Relaxed surfaces of AcN2 (C2/c)

Miller indices refer to the conventional cell with roughly a = 7.0 Å, b = 4.2 Å, c = 6.7 Å, beta = 103.5°. A slab's termination, or an adsorbate's site, needn't be the most stable one. Unless it was free, the lattice is the bulk crystal's, which may come from another functional.

A (111) slab (6 Ac and 12 N atoms), relaxed in RPBE:
18
Lattice="4.1196 0 0 0.9148 8.0108 0 0 0 23.1977" pbc="T T F"
N 4.762 6.157 7.867
Ac 2.597 4.132 8.545
N 0.749 2.453 8.601
N 3.914 1.587 8.656
Ac 2.979 7.923 8.782
N 4.804 6.018 9.2
N 2.659 3.95 10.933
N 2.639 0.353 11.549
Ac 0.378 1.994 11.529
N 2.578 7.466 11.648
Ac 0.719 5.826 11.668
N 2.558 3.869 12.265
N 0.413 1.801 13.997
Ac 3.153 7.907 14.416
N 1.303 6.232 14.542
N 4.468 5.367 14.596
Ac 2.62 3.687 14.653
N 0.455 1.662 15.331

A (111) slab with H added as an adsorbate (12 Ac, 1 H and 24 N atoms), relaxed in RPBE with the first 22 atoms held:
37
Lattice="-8.2391 0 0 3.2048 -8.0108 0 0 0 23.1977" pbc="T T F"
N -4.392 -1.854 6.617
N -0.273 -1.854 6.617
Ac -6.557 -3.879 7.295
Ac -2.437 -3.879 7.295
N -5.24 -6.424 7.406
N -1.12 -6.424 7.406
N -4.285 -5.558 7.351
N -0.166 -5.558 7.351
Ac -6.175 -0.088 7.532
Ac -2.056 -0.088 7.532
N -4.35 -1.993 7.95
N -0.23 -1.993 7.95
N -6.495 -4.061 9.683
N -2.375 -4.061 9.683
N -2.396 -7.658 10.299
N 1.724 -7.658 10.299
Ac -4.656 -6.017 10.279
Ac -0.537 -6.017 10.279
Ac -4.315 -2.185 10.418
Ac -0.195 -2.185 10.418
N -6.576 -0.545 10.398
N -2.456 -0.545 10.398
N -6.57 -4.161 11.02
N -2.457 -4.118 11.016
N -0.53 -6.213 12.747
N -4.469 -6.077 12.898
Ac -6.011 -0.089 13.13
N 0.416 -1.802 13.213
Ac -1.884 -0.088 13.184
N -3.749 -1.764 13.265
Ac -2.416 -4.301 13.371
Ac 1.729 -4.349 13.373
N -4.685 -2.643 13.361
N -0.555 -2.622 13.356
N -0.601 -6.431 14.069
N -4.912 -6.655 14.214
H -4.45 -6.159 15.005

A (111) slab (12 Ac and 24 N atoms), relaxed in RPBE with the first 22 atoms held:
36
Lattice="-8.2391 0 0 3.2048 -8.0108 0 0 0 23.1977" pbc="T T F"
N -4.392 -1.854 6.617
N -0.273 -1.854 6.617
Ac -6.557 -3.879 7.295
Ac -2.437 -3.879 7.295
N -5.24 -6.424 7.406
N -1.12 -6.424 7.406
N -4.285 -5.558 7.351
N -0.166 -5.558 7.351
Ac -6.175 -0.088 7.532
Ac -2.056 -0.088 7.532
N -4.35 -1.993 7.95
N -0.23 -1.993 7.95
N -6.495 -4.061 9.683
N -2.375 -4.061 9.683
N -2.396 -7.658 10.299
N 1.724 -7.658 10.299
Ac -4.656 -6.017 10.279
Ac -0.537 -6.017 10.279
Ac -4.315 -2.185 10.418
Ac -0.195 -2.185 10.418
N -6.576 -0.545 10.398
N -2.456 -0.545 10.398
N -2.475 -4.142 11.014
N 1.643 -4.14 11.014
N -4.633 -6.212 12.749
N -0.515 -6.215 12.749
Ac -6.005 -0.11 13.163
Ac -1.886 -0.109 13.164
N -4.697 -2.646 13.339
N -0.576 -2.647 13.339
N -3.737 -1.781 13.284
N 0.382 -1.781 13.284
Ac -2.432 -4.309 13.399
Ac 1.689 -4.312 13.399
N -4.612 -6.372 14.077
N -0.492 -6.367 14.077
